Relaxed surfaces of Sc5Te2 (Cmcm)

Miller indices refer to the conventional cell with roughly a = 4.2 Å, b = 36.8 Å, c = 4.2 Å. A slab's termination, or an adsorbate's site, needn't be the most stable one. Unless it was free, the lattice is the bulk crystal's, which may come from another functional.

A (010) slab with ScTe2 beyond the crystal's formula (Sc16Te8, net moment 3.7 μB), relaxed in r2SCAN+rVV10:
24
Lattice="4.1436 0 0 0 4.1769 0 0 0 44.8297" pbc="T T F"
Te 1.036 0 7.405
Sc 3.108 2.088 8.145
Sc 1.036 0 10.333
Te 3.108 2.088 11.011
Sc 3.108 0 13.189
Sc 1.036 2.088 13.198
Te 1.036 0 15.376
Sc 3.108 2.088 16.028
Sc 1.036 0 18.281
Te 3.108 2.088 18.944
Sc 3.108 0 21.133
Sc 1.036 2.088 21.205
Sc 3.108 2.088 23.624
Sc 1.036 0 23.696
Te 1.036 2.088 25.886
Sc 3.108 0 26.549
Sc 1.036 2.088 28.802
Te 3.108 0 29.454
Sc 1.036 0 31.64
Sc 3.108 2.088 31.632
Te 1.036 2.088 33.818
Sc 3.108 0 34.496
Sc 1.036 2.088 36.685
Te 3.108 0 37.425

A (010) slab with Sc3Te2 beyond the crystal's formula (Sc18Te8, net moment 3.6 μB), relaxed in r2SCAN+rVV10:
26
Lattice="4.1436 0 0 0 4.1769 0 0 0 47.3984" pbc="T T F"
Te 1.036 0 7.399
Sc 3.108 2.088 8.136
Sc 1.036 0 10.319
Te 3.108 2.088 11.002
Sc 3.108 0 13.196
Sc 1.036 2.088 13.267
Sc 3.108 2.088 15.68
Sc 1.036 0 15.759
Te 1.036 2.088 17.948
Sc 3.108 0 18.612
Sc 1.036 2.088 20.863
Te 3.108 0 21.514
Sc 1.036 0 23.7
Sc 3.108 2.088 23.698
Te 1.036 2.088 25.884
Sc 3.108 0 26.536
Sc 1.036 2.088 28.786
Te 3.108 0 29.45
Sc 3.108 2.088 31.639
Sc 1.036 0 31.719
Sc 3.108 0 34.132
Sc 1.036 2.088 34.202
Te 1.036 0 36.396
Sc 3.108 2.088 37.079
Sc 1.036 0 39.263
Te 3.108 2.088 39.999
